Relaxed structures: P63/mmc WS2(0001) on R-3m Sr3P2O8(0001)

3 cells of WS2(0001) on 1 of Sr3P2O8(0001), with [01-10] along [1-210]; the film is strained by −2.2% and −2.2% in the plane and +1.7% along its normal. The learned potential PET-MAD placed the film on the substrate, for up to three pairs of terminations. DFT then relaxed up to 6 Å on each side of the interface, with the rest of the substrate held and the rest of the film rigid, and the same atoms of each slab alone.

The interface (24 O, 6 P, 24 S, 9 Sr and 12 W atoms), relaxed in r2SCAN+rVV10:
75
Lattice="5.3633 0 0 -2.6816 4.6447 0 0 0 56" pbc="T T F"
Sr -2.68 4.644 6.697
O 2.671 0.104 7.059
O 1.434 2.281 7.068
O 3.938 2.265 7.07
P 2.681 1.547 7.602
Sr 0.002 3.102 9.009
O 2.68 4.639 9.004
O 2.679 1.536 9.144
P 2.681 4.644 10.537
O 0.002 1.458 11.044
O -1.422 3.913 11.048
O 1.417 3.918 11.047
Sr 2.682 1.548 11.57
Sr 0 3.096 13.123
O 1.258 0.726 13.662
O 4.105 0.726 13.662
O 2.682 3.192 13.662
P 0 0 14.189
Sr 2.682 1.548 15.637
O 0 3.096 15.557
O 0 0 15.718
P 0 3.096 17.086
O -1.258 2.37 17.612
O 1.258 2.37 17.612
O 0 4.549 17.612
Sr 0 0 18.151
Sr 2.682 1.548 19.704
O -0.001 1.638 20.219
O -1.263 3.826 20.23
O 1.264 3.824 20.241
P -0.002 3.093 20.737
O 2.668 1.519 22.141
Sr 0.013 0.022 22.259
O -0.013 3.074 22.27
P 2.682 1.547 23.68
O 1.48 0.751 24.234
O 3.981 0.91 24.217
O 2.592 2.997 24.197
Sr 0.003 3.099 24.578
S 3.569 0.007 27.41
S 0.887 1.551 27.41
S 3.566 3.102 27.409
W 5.356 0.005 28.996
W 2.674 1.553 28.995
W -0.008 3.102 29.005
S 3.569 0.007 30.587
S 0.887 1.551 30.587
S 3.565 3.102 30.587
S 5.356 0.004 33.716
S 2.674 1.553 33.716
S -0.007 3.101 33.716
W 3.567 0.005 35.302
W 0.885 1.553 35.302
W 3.567 3.101 35.302
S 5.355 0.005 36.888
S 2.674 1.553 36.888
S -0.008 3.102 36.888
S 3.567 0.004 40.031
S 0.885 1.552 40.031
S 3.567 3.101 40.031
W 5.355 0.004 41.616
W 2.674 1.552 41.616
W -0.008 3.1 41.616
S 3.568 0.003 43.2
S 0.886 1.552 43.2
S 3.568 3.1 43.2
S 2.673 1.546 46.26
S -0.008 3.094 46.26
S 2.673 4.642 46.26
W 0.884 1.545 47.846
W 3.565 3.093 47.846
W 0.884 4.642 47.846
S 2.674 1.546 49.431
S -0.008 3.094 49.431
S 2.674 4.642 49.431

The strained slab of P63/mmc WS2(0001) alone (24 S and 12 W atoms), relaxed in r2SCAN+rVV10:
36
Lattice="5.3633 0 0 -2.6816 4.6447 0 0 0 35.84" pbc="T T F"
S 3.577 0 6.948
S 0.895 1.549 6.949
S -1.786 3.096 6.948
W 0.001 0 8.534
W 2.682 1.548 8.534
W 0 3.096 8.534
S 3.575 0.001 10.119
S 0.893 1.549 10.119
S -1.788 3.097 10.119
S 2.68 1.546 13.177
S -0.001 3.094 13.177
S 2.68 4.642 13.177
W 0.891 1.546 14.762
W 3.573 3.095 14.762
W 0.891 4.643 14.762
S 2.68 1.547 16.349
S -0.002 3.095 16.349
S 2.68 4.643 16.349
S 0.891 1.546 19.492
S 3.573 3.094 19.492
S 0.891 4.642 19.492
W 2.68 1.545 21.076
W -0.002 3.093 21.076
W 2.68 4.642 21.076
S 0.892 1.545 22.661
S 3.574 3.093 22.661
S 0.892 4.641 22.661
S 2.679 1.539 25.721
S -0.002 3.087 25.721
S 2.68 4.636 25.721
W 0.89 1.538 27.307
W 3.572 3.087 27.307
W 0.89 4.635 27.307
S 2.68 1.539 28.892
S -0.001 3.087 28.892
S 2.68 4.635 28.892
